Relaxed point defects in Sc4ZnSnS12Ga2 (P21)

Each is one defect in a periodic cell, named by the atoms that it adds and removes. Nearby atoms may have rearranged, and its site needn't be the most stable one. Unless it was free, the lattice is the bulk crystal's, which may come from another functional.

One interstitial S atom (Ga8S49Sc16Sn4Zn4, charge -2), loosely relaxed in r2SCAN:
81
Lattice="-7.5024 0 10.1468 7.501 0 10.1615 -7.5017 12.4183 -0.0073" pbc="T T T"
S 0.26 0.588 0.935
Sc -4.706 7.783 1.553
S -5.064 10.156 1.951
S -6.592 7.328 3.418
S -2.827 7.407 3.443
S -2.811 2.189 3.573
S 0.995 2.233 3.578
Sc -2.763 4.83 3.618
Ga -0.911 2.526 4.833
S -6.55 10.89 4.825
Ga -4.694 2.496 4.905
S -4.699 4.737 5.274
S -0.927 4.742 5.348
Ga -6.576 8.653 5.254
Ga -2.796 8.692 5.293
S -8.455 8.336 6.548
Sc -8.463 10.962 6.499
S -0.842 1.201 6.635
S -4.693 8.339 6.593
S -0.895 8.354 6.585
Sc -4.766 10.931 6.555
S 2.788 1.166 6.711
S -4.741 1.235 6.764
S -10.274 11.259 8.151
Sc -2.697 1.356 8.41
Sc 4.622 1.401 8.448
S -6.577 11.131 8.401
S -2.787 11.201 8.376
S 0.865 3.997 8.473
S -2.719 4.073 8.463
Sc 0.868 1.298 8.588
S -6.626 3.872 8.588
Sc -6.62 1.186 8.828
Zn -0.936 3.623 9.946
Sn -4.614 3.719 9.87
Sn 2.773 3.803 9.876
S -2.843 7.56 9.94
Zn -8.445 3.905 10.011
S 0.982 7.495 9.998
S -6.587 7.569 10.005
S -10.314 8.133 10.13
S -0.932 1.325 10.223
S -4.395 1.368 10.276
S 2.774 1.411 10.276
Zn 0.963 9.813 10.338
S 6.136 1.601 10.43
Zn -6.638 9.887 10.36
Sn -2.8 9.927 10.426
Sn -10.313 10.666 10.896
Sc -0.859 7.443 11.634
Sc -4.787 7.64 11.657
Sc -8.438 7.74 11.718
S -0.899 10.035 11.808
S -4.736 10.243 11.76
S -0.927 4.853 11.9
S -4.66 4.984 11.926
S 2.843 5.024 11.934
S -8.442 5.039 11.957
S -8.107 10.141 12.137
S -2.816 7.359 13.494
S -6.516 7.391 13.588
S -2.791 2.135 13.738
S 0.949 2.128 13.724
Sc 0.909 4.755 13.75
Sc -6.591 4.835 13.771
Sc -2.738 4.786 13.76
S -2.779 10.886 14.875
Ga -4.653 2.533 15.045
S -6.524 10.933 14.978
Ga -0.915 2.44 15.051
S -10.298 10.932 15.074
S -4.643 4.756 15.446
Ga -6.493 8.701 15.43
Ga -2.801 8.666 15.351
S -0.915 4.674 15.501
S -4.63 8.372 16.724
Sc -8.319 10.952 16.698
Sc -4.606 11.031 16.66
S -0.908 1.177 16.954
S -6.493 11.048 18.523
S -2.764 4.043 18.659

One interstitial Zn atom (Ga8S48Sc16Sn4Zn5, charge +2), relaxed in r2SCAN:
81
Lattice="-7.5024 0 10.1468 7.501 0 10.1615 -7.5017 12.4183 -0.0073" pbc="T T T"
S -0.903 1.372 0.179
Sc -4.753 7.681 1.546
S -6.559 7.397 3.414
S -2.814 7.411 3.383
S -2.855 2.144 3.534
Sc -2.786 4.817 3.609
S 0.939 2.095 3.677
S -6.564 10.883 4.823
Ga -4.714 2.492 4.878
Ga -1.084 2.459 4.903
S -4.69 4.723 5.281
S -0.937 4.672 5.342
Ga -6.561 8.641 5.308
Ga -2.813 8.67 5.272
Sc -8.395 10.915 6.546
Sc -4.73 10.937 6.541
S -8.448 8.323 6.603
S -4.678 8.334 6.608
S -0.947 8.333 6.614
S -0.928 1.169 6.745
S -4.654 1.196 6.756
S 2.815 1.181 6.776
Sc -6.603 1.311 8.438
S -6.675 4.004 8.427
S -6.557 11.145 8.389
S -10.333 11.23 8.37
S -2.806 11.23 8.38
S -2.738 4.03 8.51
S 0.842 3.97 8.504
Sc -2.7 1.42 8.572
Sc 4.677 1.424 8.568
Sc 0.881 1.303 8.652
Sn -4.734 3.925 9.791
Zn -8.445 3.769 9.947
Sn 2.776 3.802 9.876
Zn -0.928 3.646 10.024
S -6.542 7.544 10.012
S 0.959 7.547 10.01
S -10.324 7.649 9.984
S -2.813 7.639 9.993
S -0.978 1.326 10.307
S 2.839 1.414 10.334
Zn 0.934 9.849 10.28
Zn -6.564 9.86 10.292
S -4.756 1.48 10.363
Sn -10.284 10.025 10.452
Sn -2.795 10.014 10.459
Zn -6.635 1.405 11.705
Sc -0.868 7.544 11.691
Sc -8.384 7.562 11.674
Sc -4.744 7.683 11.7
S -8.339 10.213 11.808
S -0.836 10.226 11.8
S -12.273 10.303 11.764
S -4.763 10.282 11.79
S -8.425 4.924 11.915
S -0.933 4.939 11.913
S -4.699 5.004 11.929
S 2.823 5.025 11.937
S -2.815 7.41 13.538
S -6.565 7.406 13.574
S -2.785 2.138 13.677
S 0.946 2.139 13.702
Sc -2.741 4.816 13.747
Sc -6.618 4.85 13.768
Sc 0.896 4.776 13.768
Ga -0.92 2.47 14.992
S -10.314 10.917 15.027
S -6.564 10.881 14.967
S -2.8 10.917 15.036
Ga -4.529 2.482 15.087
S -4.693 4.699 15.414
Ga -2.812 8.67 15.427
S -0.94 4.692 15.493
Ga -6.56 8.651 15.474
Sc -8.4 10.928 16.676
Sc -4.727 10.951 16.675
S -4.679 8.343 16.765
S -0.976 1.185 16.877
S -6.561 11.175 18.539
S -2.758 4.022 18.656

One interstitial Zn atom (Ga8S48Sc16Sn4Zn5, charge +1, atomic moments summing to 0.7 μB), relaxed in r2SCAN:
81
Lattice="-7.5024 0 10.1468 7.501 0 10.1615 -7.5017 12.4183 -0.0073" pbc="T T T"
S -0.894 1.374 0.196
Sc -4.747 7.662 1.536
S -6.551 7.388 3.413
S -2.81 7.395 3.379
S -2.839 2.136 3.547
Sc -2.759 4.794 3.596
S 0.953 2.094 3.691
S -6.561 10.873 4.831
Ga -4.712 2.49 4.876
Ga -1.067 2.461 4.927
S -4.687 4.723 5.256
S -0.932 4.677 5.332
Ga -6.562 8.634 5.308
Ga -2.807 8.657 5.271
Sc -4.728 10.929 6.55
S -8.442 8.327 6.617
S -4.677 8.319 6.604
S -0.953 8.331 6.63
Sc -8.396 10.928 6.558
S -4.657 1.184 6.74
S -0.931 1.153 6.756
S 2.81 1.159 6.8
S -6.821 3.931 8.225
S -2.618 3.978 8.342
Sc -6.592 1.391 8.449
S -6.555 11.122 8.402
S -10.333 11.239 8.375
S -2.811 11.209 8.4
S 0.849 3.946 8.511
Sc 4.687 1.411 8.594
Sc -2.746 1.485 8.6
Sc 0.858 1.289 8.674
Sn -4.757 4.32 9.542
Zn -8.43 3.769 9.897
Sn 2.765 3.773 9.893
Zn -0.963 3.646 9.995
S -6.517 7.501 10.034
S 0.963 7.531 10.005
S -10.315 7.622 9.975
S -2.821 7.598 10.016
S -0.991 1.328 10.321
S -4.769 1.756 10.28
Zn -6.541 9.821 10.298
Zn 0.936 9.841 10.262
S 2.834 1.387 10.351
Sn -10.277 10.004 10.43
Sn -2.804 9.973 10.469
Zn -6.575 1.594 11.659
Sc -8.378 7.523 11.673
Sc -0.862 7.514 11.691
Sc -4.735 7.607 11.773
S -8.335 10.175 11.793
S -4.761 10.243 11.809
S -0.833 10.193 11.79
S -12.262 10.275 11.75
S -8.392 4.898 11.9
S -0.955 4.924 11.907
S 2.822 5.008 11.944
S -4.695 5.002 12.049
S -6.59 7.421 13.604
S -2.784 7.424 13.566
S -2.8 2.136 13.7
S 0.932 2.133 13.717
Sc -2.793 4.82 13.756
Sc 0.872 4.759 13.762
Sc -6.555 4.854 13.789
Ga -0.939 2.469 15.016
S -10.313 10.9 15.036
S -6.571 10.888 14.982
S -2.8 10.92 15.05
Ga -4.535 2.474 15.118
Ga -2.806 8.68 15.446
S -4.686 4.683 15.501
S -0.948 4.695 15.484
Ga -6.567 8.663 15.496
Sc -8.396 10.937 16.701
Sc -4.734 10.965 16.697
S -4.678 8.349 16.776
S -0.999 1.158 16.881
S -6.559 11.186 18.544
S -2.79 4 18.66

One interstitial Sc atom (Ga8S48Sc17Sn4Zn4, charge +3), relaxed in r2SCAN:
81
Lattice="-7.5024 0 10.1468 7.501 0 10.1615 -7.5017 12.4183 -0.0073" pbc="T T T"
S -0.829 1.267 0.255
Sc -4.762 7.635 1.564
Sc 0.864 0.115 1.753
S -6.568 7.428 3.402
S -2.826 7.447 3.372
S -2.855 2.169 3.534
S 0.941 2.045 3.558
Sc -2.774 4.827 3.644
S -6.568 11.003 4.711
Ga -4.697 2.52 4.9
Ga -1.029 2.45 4.861
Ga -6.564 8.734 5.24
S -0.901 4.66 5.339
S -4.679 4.751 5.318
Ga -2.825 8.719 5.251
Sc -8.411 11.008 6.494
Sc -4.721 11.031 6.494
S -8.423 8.417 6.558
S -4.709 8.431 6.562
S -0.955 8.377 6.581
S -0.928 1.21 6.747
S -4.655 1.213 6.77
S 2.824 1.221 6.789
S -10.34 11.239 8.322
S -6.562 11.154 8.33
S -2.799 11.248 8.345
Sc -6.593 1.312 8.45
S -6.665 3.95 8.525
Sc -2.707 1.408 8.602
Sc 4.694 1.414 8.612
S -2.787 3.991 8.605
S 0.85 3.975 8.551
Sc 0.883 1.309 8.652
Sn -4.757 3.786 9.927
Sn 2.788 3.779 9.914
S 0.947 7.485 10.015
S -6.545 7.584 10.003
S -2.765 7.75 10.011
S -10.372 7.751 9.996
Zn -0.928 3.618 10.056
Zn -8.404 3.672 10.066
Zn 0.933 9.738 10.113
S -0.964 1.296 10.32
Zn -6.569 9.896 10.254
S -4.778 1.321 10.402
S 2.837 1.388 10.357
Sn -10.259 10.122 10.436
Sn -2.817 10.117 10.457
Sc -0.879 7.447 11.719
Sc -8.39 7.589 11.666
Sc -4.748 7.724 11.686
S -12.362 10.417 11.688
S -0.746 10.37 11.734
S -8.334 10.268 11.806
S -4.775 10.341 11.791
S -0.936 4.926 11.949
S -8.444 4.966 11.928
S -4.684 5.039 11.954
S 2.817 5.032 11.968
S -2.815 7.436 13.528
S -6.567 7.429 13.552
S -2.781 2.16 13.682
S 0.948 2.168 13.733
Sc -6.617 4.862 13.743
Sc -2.762 4.815 13.805
Sc 0.899 4.779 13.828
S -6.57 10.913 14.915
Ga -4.59 2.459 15.044
Ga -0.928 2.491 15.022
S -10.317 10.967 14.977
S -2.804 10.96 14.978
S -4.734 4.677 15.425
Ga -6.562 8.682 15.444
Ga -2.807 8.712 15.407
S -0.949 4.713 15.537
Sc -8.401 10.969 16.618
Sc -4.732 10.99 16.611
S -4.676 8.385 16.735
S -0.973 1.203 16.903
S -6.562 11.159 18.484
S -2.707 3.988 18.75

One interstitial Sc atom (Ga8S48Sc17Sn4Zn4, charge +2, atomic moments summing to 0.7 μB), loosely relaxed in r2SCAN:
81
Lattice="-7.5024 0 10.1468 7.501 0 10.1615 -7.5017 12.4183 -0.0073" pbc="T T T"
S -0.848 1.237 0.238
Sc -4.76 7.658 1.556
Sc 0.889 0.008 1.814
S -6.571 7.429 3.399
S -2.832 7.439 3.374
S -2.846 2.171 3.537
S 0.948 2.072 3.561
Sc -2.769 4.827 3.632
S -6.567 11.009 4.727
Ga -4.695 2.523 4.894
Ga -1.005 2.461 4.853
Ga -6.566 8.744 5.237
Ga -2.829 8.719 5.246
S -0.903 4.673 5.333
S -4.681 4.753 5.306
Sc -8.42 11.018 6.5
Sc -4.721 11.038 6.505
S -8.424 8.42 6.554
S -4.712 8.43 6.558
S -0.954 8.382 6.569
S -0.918 1.222 6.74
S -4.671 1.222 6.76
S 2.822 1.229 6.788
S -6.565 11.149 8.345
S -10.326 11.236 8.273
S -2.816 11.234 8.308
Sc -6.604 1.303 8.479
S -6.662 3.941 8.542
Sc -2.716 1.382 8.578
Sc 4.715 1.386 8.614
S -2.785 3.979 8.601
S 0.851 3.964 8.559
Sc 0.885 1.299 8.652
Sn -4.746 3.749 9.937
Sn 2.797 3.767 9.913
S 0.946 7.488 10.009
S -6.543 7.582 9.993
S -10.371 7.806 10.016
S -2.768 7.793 10.023
Zn -8.408 3.633 10.075
Zn -0.936 3.603 10.056
Zn 0.919 9.744 10.105
S -0.969 1.281 10.311
Zn -6.567 9.893 10.28
S -4.765 1.294 10.391
S 2.836 1.377 10.356
Sn -10.264 10.204 10.495
Sn -2.815 10.18 10.503
Sc -0.883 7.468 11.708
Sc -8.396 7.602 11.653
Sc -4.741 7.726 11.673
S -12.437 10.405 11.738
S -4.8 10.315 11.835
S -0.7 10.354 11.765
S -0.939 4.931 11.939
S -8.444 4.957 11.925
S -4.681 5.035 11.949
S -8.3 10.222 11.864
S 2.819 5.037 11.958
S -6.565 7.428 13.546
S -2.812 7.431 13.528
S -2.789 2.165 13.689
S 0.949 2.176 13.722
Sc -6.615 4.865 13.733
Sc -2.766 4.818 13.797
Sc 0.899 4.789 13.811
S -6.571 10.926 14.908
Ga -4.609 2.472 15.046
Ga -0.927 2.495 15.014
S -10.326 10.963 14.964
S -2.798 10.957 14.952
S -4.728 4.692 15.423
Ga -6.562 8.697 15.426
Ga -2.805 8.716 15.399
S -0.946 4.716 15.526
Sc -8.412 10.977 16.612
Sc -4.717 11.005 16.602
S -4.677 8.396 16.72
S -0.963 1.207 16.892
S -6.56 11.151 18.469
S -2.704 3.976 18.749

One interstitial Ga atom (Ga9S48Sc16Sn4Zn4, charge +3), loosely relaxed in r2SCAN:
81
Lattice="-7.5024 0 10.1468 7.501 0 10.1615 -7.5017 12.4183 -0.0073" pbc="T T T"
Sc -4.813 7.567 1.541
S -6.55 7.413 3.431
S -2.813 7.695 3.456
S -2.82 2.114 3.555
S 0.95 2.145 3.554
Sc -2.77 4.624 3.601
S -6.495 10.888 4.764
Ga -4.707 2.489 4.885
Ga -0.923 2.458 4.856
S -4.663 4.746 5.253
S -0.964 4.705 5.324
Ga -6.563 8.663 5.32
Ga -2.817 8.559 5.622
Sc -8.42 11.033 6.383
S -8.463 8.42 6.595
Sc -4.872 11.068 6.646
S -0.938 1.214 6.735
S -4.682 1.23 6.759
S 2.811 1.214 6.782
S -4.756 8.385 6.759
S -0.877 8.371 6.763
S -10.322 11.298 8.202
S -2.82 11.235 8.341
S -6.674 11.201 8.388
S -6.655 4.061 8.499
S -2.744 4.137 8.527
S 0.84 4.063 8.509
Sc -6.611 1.426 8.629
Sc 0.866 1.426 8.638
Sc 4.752 1.491 8.622
Sc -2.753 1.561 8.609
Sn 2.798 3.835 9.842
Sn -4.712 3.862 9.866
Zn -8.441 3.675 9.982
Zn -0.94 3.705 10.017
S -10.318 7.442 9.983
S -6.551 7.571 10.011
S 0.956 7.563 10.008
S -2.823 7.653 10.001
Sn -10.285 9.809 10.008
Zn -6.303 9.826 10.125
Zn 0.681 9.817 10.132
S -0.967 1.39 10.297
S 6.554 1.367 10.303
S -4.669 1.48 10.316
S 2.815 1.462 10.324
Sn -2.787 10.032 10.436
Sc -8.321 7.433 11.689
Sc -0.91 7.515 11.734
Sc -4.725 7.663 11.748
S -8.518 10.232 11.672
S -12.064 10.283 11.669
S -0.839 10.241 11.791
S -4.762 10.317 11.766
S -8.452 4.939 11.922
S -0.939 4.962 11.938
S -4.687 5.047 11.957
S 2.828 5.017 11.957
Ga -10.288 10.029 13.097
S -6.581 7.412 13.589
S -2.818 7.41 13.552
S -2.82 2.141 13.714
S 0.939 2.147 13.707
Sc -6.594 4.74 13.791
Sc 0.878 4.743 13.791
Sc -2.77 4.765 13.795
S -6.639 10.885 14.923
S -2.809 10.938 14.886
Ga -4.688 2.483 15.041
Ga -0.94 2.461 15.013
S -10.307 10.918 15.127
S -4.695 4.724 15.449
Ga -2.814 8.707 15.399
S -0.937 4.694 15.514
Ga -6.561 8.659 15.478
Sc -4.71 11.061 16.535
S -4.666 8.433 16.754
Sc -8.258 11.033 16.81
S -0.93 1.195 16.901
S -6.446 11.204 18.546
S -2.737 4.091 18.657

One interstitial Ga atom (Ga9S48Sc16Sn4Zn4, charge +1), relaxed in r2SCAN:
81
Lattice="-7.5024 0 10.1468 7.501 0 10.1615 -7.5017 12.4183 -0.0073" pbc="T T T"
Sc -4.747 7.64 1.521
Ga -0.955 0.004 2.852
S -6.573 7.434 3.388
S -2.819 7.469 3.365
S 0.941 2.24 3.69
S -2.818 2.257 3.683
Sc -2.773 4.888 3.699
S -6.593 10.956 4.777
Ga -4.721 2.567 4.987
Ga -0.943 2.599 5.009
Ga -2.815 8.766 5.223
Ga -6.565 8.703 5.263
S -4.704 4.806 5.358
S -0.939 4.822 5.437
Sc -4.728 11.057 6.492
S -8.449 8.398 6.56
S -4.681 8.434 6.556
S -0.948 8.426 6.559
Sc -8.394 11.001 6.567
S -4.68 1.241 6.823
S -0.939 1.227 6.806
S 2.814 1.24 6.835
S -10.332 11.229 8.346
S -2.816 11.228 8.319
S -6.547 11.146 8.366
S -6.67 3.967 8.586
S -2.746 4.044 8.61
S 0.849 3.973 8.584
Sc -6.603 1.308 8.657
Sc 0.879 1.314 8.696
Sc -2.753 1.443 8.685
Sc 4.729 1.445 8.668
Sn -4.719 3.776 9.94
Sn 2.788 3.778 9.95
S -2.831 7.534 9.94
S -6.547 7.522 9.986
S 0.965 7.47 9.979
S -10.317 7.609 9.954
Zn -8.438 3.642 10.105
Zn -0.931 3.607 10.084
Zn 1.011 9.773 10.17
Zn -6.577 9.836 10.26
Sn -2.845 9.906 10.309
S -0.955 1.297 10.369
S 6.548 1.301 10.376
S -4.693 1.393 10.391
S 2.825 1.395 10.401
Sn -10.287 9.986 10.405
S -0.849 10.095 11.63
Sc -0.878 7.424 11.654
Sc -8.38 7.526 11.663
Sc -4.758 7.633 11.682
S -4.738 10.25 11.723
S -12.274 10.252 11.716
S -8.35 10.194 11.765
S -8.442 4.942 11.994
S -0.94 4.893 11.984
S -4.688 5.008 12.004
S 2.819 5.013 12.011
S -2.805 7.445 13.511
S -6.563 7.452 13.554
S -2.821 2.205 13.787
S 0.943 2.195 13.794
Sc -2.767 4.832 13.846
Sc 0.889 4.804 13.847
Sc -6.606 4.852 13.847
S -6.554 10.968 14.911
S -10.318 11.008 14.968
S -2.782 10.992 14.993
Ga -0.944 2.518 15.087
Ga -4.655 2.562 15.144
Ga -6.557 8.736 15.419
Ga -2.806 8.731 15.377
S -4.686 4.802 15.513
S -0.939 4.752 15.572
Sc -8.394 11.029 16.623
Sc -4.742 11.058 16.65
S -4.672 8.434 16.71
S -0.943 1.23 16.957
S -6.562 11.146 18.492
S -2.735 4.04 18.77

One interstitial Ga atom (Ga9S48Sc16Sn4Zn4, charge +2, atomic moments summing to 0.7 μB), loosely relaxed in r2SCAN:
81
Lattice="-7.5024 0 10.1468 7.501 0 10.1615 -7.5017 12.4183 -0.0073" pbc="T T T"
S -0.957 1.336 0.243
Sc -4.747 7.671 1.547
Ga -1.089 0.255 2.338
S -6.561 7.418 3.421
S -2.818 7.454 3.384
S -2.756 2.169 3.65
S 0.916 2.178 3.655
Sc -2.754 4.879 3.672
S -6.585 10.957 4.763
Ga -4.715 2.493 4.936
Ga -0.916 2.566 5.024
Ga -2.812 8.756 5.243
S -4.66 4.722 5.341
Ga -6.566 8.713 5.279
S -0.939 4.789 5.426
Sc -8.386 11.001 6.541
Sc -4.738 11.027 6.488
S -8.443 8.399 6.578
S -4.683 8.418 6.571
S -0.941 8.415 6.574
S -4.649 1.215 6.807
S -0.937 1.219 6.827
S 2.79 1.225 6.821
S -10.323 11.228 8.348
S -2.813 11.227 8.323
S -6.549 11.145 8.371
Sc -6.522 1.279 8.6
Sc 4.65 1.426 8.605
S -6.671 3.928 8.589
S -2.757 4.044 8.616
S 0.848 3.975 8.588
Sc 0.864 1.3 8.712
Sc -2.737 1.434 8.701
Sn -4.719 3.767 9.956
Sn 2.776 3.776 9.96
S -6.541 7.517 10
S -10.331 7.607 9.966
S -2.789 7.591 9.988
S 0.908 7.579 10.042
Zn -0.938 3.621 10.077
Zn -8.448 3.719 10.087
Zn 1.019 9.866 10.233
Zn -6.587 9.834 10.259
Sn -2.859 9.954 10.342
S -0.953 1.312 10.395
S -4.695 1.376 10.395
S 2.835 1.384 10.408
Sn -10.279 9.987 10.404
Sc -0.892 7.415 11.748
Sc -8.383 7.547 11.668
Sc -4.759 7.645 11.7
S -12.248 10.284 11.747
S -4.76 10.265 11.74
S -0.881 10.32 11.719
S -8.348 10.202 11.773
S -0.936 4.904 11.996
S -8.437 4.951 11.986
S -4.68 5.007 12.008
S 2.821 5.022 12.006
S -2.816 7.437 13.543
S -6.565 7.434 13.564
S -2.801 2.181 13.782
S 0.927 2.16 13.781
Sc -6.607 4.834 13.833
Sc -2.768 4.813 13.865
Sc 0.904 4.782 13.857
S -6.549 10.959 14.915
S -10.317 10.998 14.976
S -2.776 10.992 14.98
Ga -4.657 2.515 15.103
Ga -0.94 2.509 15.104
Ga -6.555 8.725 15.427
Ga -2.796 8.741 15.396
S -4.707 4.748 15.508
S -0.927 4.74 15.581
Sc -8.391 11.012 16.62
Sc -4.723 11.021 16.642
S -4.669 8.416 16.718
S -0.942 1.223 16.982
S -6.56 11.151 18.498
S -2.747 4.013 18.766

One interstitial Sn atom (Ga8S48Sc16Sn5Zn4, charge +4), loosely relaxed in r2SCAN:
81
Lattice="-7.5024 0 10.1468 7.501 0 10.1615 -7.5017 12.4183 -0.0073" pbc="T T T"
Sc -4.721 7.593 1.652
S -6.569 7.397 3.431
S -2.808 7.424 3.415
S 0.896 2.098 3.485
S -2.829 2.156 3.524
Sc -2.782 4.767 3.657
S -6.513 10.88 4.74
Ga -0.965 2.458 4.822
Ga -4.679 2.492 4.852
S -4.725 4.722 5.278
S -0.919 4.677 5.345
Ga -6.545 8.657 5.316
Ga -2.808 8.679 5.308
Sc -8.384 10.978 6.394
Sc -4.737 10.967 6.511
S -8.449 8.383 6.593
S -4.673 8.366 6.625
S -0.95 8.357 6.632
S -4.714 1.215 6.734
S -0.911 1.199 6.713
S 2.828 1.171 6.753
S -10.309 11.252 8.205
S -6.593 11.175 8.328
S -2.82 11.247 8.335
Sc -2.786 1.497 8.408
Sc 0.965 1.274 8.548
S -6.633 3.948 8.524
S 0.809 3.923 8.516
S -2.754 4.082 8.459
Sc -6.674 1.288 8.567
Sc 4.749 1.452 8.621
Sn 2.782 3.792 9.865
Sn -4.679 3.867 9.856
Zn -8.451 3.634 9.995
Zn -0.998 3.801 9.983
S -10.314 7.416 9.999
S -2.834 7.721 10.015
Sn -10.273 9.755 10.038
S -6.671 7.807 10.091
S 1.059 7.759 10.077
S 6.556 1.32 10.294
S 2.802 1.407 10.316
Zn -6.482 10.103 10.329
Zn 0.882 10.062 10.315
S -4.593 1.407 10.352
S -1.071 1.397 10.36
Sn -2.783 10.105 10.442
S -12.035 10.511 11.573
S -8.537 10.469 11.617
Sc -0.862 7.655 11.692
Sc -4.774 7.797 11.715
Sc -8.403 7.39 11.8
S -0.848 10.314 11.832
S -4.732 10.404 11.823
Sn -2.691 0.172 11.918
S -8.445 4.898 11.92
S -0.939 5.024 11.884
S 2.807 5.014 11.945
S -4.701 5.094 11.899
S -2.819 7.479 13.525
S 0.975 2.122 13.644
S -6.552 7.372 13.597
S -2.817 1.999 13.702
Sc -2.766 4.961 13.672
Sc -6.608 4.737 13.762
Sc 0.885 4.762 13.757
S -6.611 10.872 14.894
S -2.809 10.942 14.932
Ga -4.832 2.388 15.02
Ga -0.819 2.399 15.004
S -10.307 10.933 14.974
S -4.624 4.6 15.361
S -1.008 4.608 15.431
Ga -2.814 8.715 15.429
Ga -6.574 8.65 15.474
Sc -4.744 11 16.555
Sc -8.384 10.954 16.673
S -4.675 8.392 16.757
S -0.955 1.169 16.875
S -6.528 11.173 18.48
S -2.756 4.061 18.675

One interstitial Sn atom (Ga8S48Sc16Sn5Zn4, charge +2), relaxed in r2SCAN:
81
Lattice="-7.5024 0 10.1468 7.501 0 10.1615 -7.5017 12.4183 -0.0073" pbc="T T T"
S -0.953 1.28 0.244
Sc -4.748 7.638 1.493
Sn -8.461 12.395 2.875
S -2.822 7.48 3.34
S -6.576 7.426 3.36
S 0.915 2.237 3.705
S -2.791 2.253 3.694
Sc -2.773 4.917 3.676
S -6.614 10.978 4.737
Ga -4.737 2.55 4.972
Ga -0.943 2.662 5.064
Ga -6.583 8.699 5.222
Ga -2.814 8.772 5.2
S -4.693 4.787 5.339
S -0.939 4.874 5.431
S -8.451 8.408 6.536
S -0.942 8.44 6.528
S -4.699 8.455 6.516
Sc -4.716 11.072 6.464
Sc -8.39 11.003 6.589
S -4.676 1.24 6.815
S -0.938 1.231 6.806
S 2.813 1.241 6.828
S -6.537 11.144 8.346
S -10.339 11.231 8.321
S -2.813 11.227 8.285
Sc -6.587 1.299 8.647
S -6.682 3.945 8.577
S -2.754 4.041 8.59
S 0.85 3.97 8.568
Sc 0.878 1.316 8.7
Sc -2.752 1.442 8.686
Sc 4.714 1.434 8.661
Sn -4.725 3.772 9.924
Sn 2.789 3.776 9.934
S -2.823 7.523 9.914
S -10.32 7.609 9.924
S -6.546 7.519 9.959
S 0.955 7.47 9.955
Zn -8.44 3.638 10.11
Zn -0.938 3.604 10.056
Zn 1.052 9.766 10.121
Zn -6.577 9.831 10.24
Sn -2.879 9.888 10.258
S -0.956 1.296 10.366
S -4.694 1.386 10.387
S 2.827 1.39 10.399
Sn -10.281 9.983 10.381
Sc -0.88 7.378 11.638
Sc -8.382 7.532 11.632
S -0.856 10.093 11.573
Sc -4.761 7.623 11.656
S -8.346 10.199 11.741
S -4.738 10.25 11.703
S -12.273 10.254 11.69
S -8.442 4.943 11.984
S -0.94 4.873 11.969
S -4.688 5.002 11.99
S 2.82 5.011 11.995
S -2.802 7.437 13.482
S -6.563 7.461 13.525
S -2.812 2.191 13.773
S 0.938 2.18 13.777
Sc -2.766 4.817 13.833
Sc 0.892 4.79 13.833
Sc -6.606 4.878 13.826
S -10.322 11.016 14.936
S -6.548 10.987 14.876
S -2.757 11.008 14.948
Ga -4.635 2.549 15.13
Ga -0.941 2.514 15.087
Ga -2.795 8.724 15.337
Ga -6.553 8.753 15.383
S -4.693 4.786 15.495
S -0.937 4.748 15.557
Sc -8.393 11.04 16.583
Sc -4.754 11.073 16.624
S -4.658 8.458 16.67
S -0.943 1.232 16.963
S -6.561 11.144 18.459
S -2.725 4.02 18.763

S in place of one Zn atom (Ga8S49Sc16Sn4Zn3, charge +2), loosely relaxed in r2SCAN:
80
Lattice="-7.5024 0 10.1468 7.501 0 10.1615 -7.5017 12.4183 -0.0073" pbc="T T T"
Sc -4.744 7.637 1.535
S -6.539 7.401 3.393
S -2.82 7.436 3.403
S -2.826 2.167 3.531
S 0.94 2.152 3.535
Sc -2.783 4.758 3.629
S -6.546 10.919 4.738
Ga -0.945 2.473 4.831
Ga -4.695 2.49 4.876
S -4.692 4.736 5.272
S -0.942 4.706 5.334
Ga -6.567 8.688 5.259
Ga -2.826 8.693 5.314
Sc -8.444 11.017 6.37
Sc -4.734 11.009 6.478
S -8.454 8.411 6.564
S -4.715 8.38 6.6
S -0.967 8.353 6.634
S -0.964 1.207 6.706
S -4.697 1.219 6.754
S 2.804 1.19 6.766
S -6.68 11.177 8.262
S -10.316 11.251 8.271
S -2.883 11.223 8.401
S -6.661 4.043 8.515
S 0.833 4.026 8.504
S -2.744 4.086 8.532
Sc -6.635 1.352 8.614
Sc 0.856 1.395 8.584
Sc -2.768 1.492 8.588
Sc 4.732 1.463 8.621
Sn -4.711 3.802 9.863
Sn 2.774 3.801 9.868
Zn -8.454 3.645 9.991
Zn -0.938 3.647 10.018
S 0.993 7.546 9.987
S -10.227 7.579 9.977
S -2.851 7.656 10.026
S -6.549 8.105 10.008
S -0.962 1.328 10.271
S 6.536 1.345 10.309
S -4.685 1.431 10.317
S 2.782 1.417 10.311
Zn 0.966 9.859 10.255
Sn -10.338 9.954 10.252
Sn -2.739 10.036 10.484
S -6.608 10.089 10.456
Sc -0.833 7.507 11.672
S -12.177 10.274 11.718
Sc -8.461 7.459 11.842
S -0.774 10.195 11.803
S -8.332 10.289 11.757
S -0.944 4.934 11.917
S -8.415 4.975 11.889
S 2.824 5.017 11.943
S -4.716 5.076 11.914
Sc -4.591 7.689 11.884
S -4.552 10.249 12.11
S -6.557 7.416 13.581
S -2.747 7.375 13.583
S -2.824 2.131 13.704
S 0.939 2.142 13.708
Sc -6.593 4.741 13.793
Sc -2.766 4.733 13.772
Sc 0.884 4.746 13.775
S -6.629 10.9 14.945
S -2.877 10.925 14.93
Ga -0.943 2.449 15.013
Ga -4.696 2.461 15.029
S -10.306 10.924 15.005
S -4.686 4.706 15.434
Ga -2.845 8.697 15.428
S -0.944 4.686 15.495
Ga -6.593 8.679 15.486
Sc -4.78 11.038 16.631
Sc -8.42 10.988 16.72
S -4.699 8.393 16.76
S -0.957 1.191 16.902
S -6.561 11.166 18.523
S -2.759 4.069 18.681
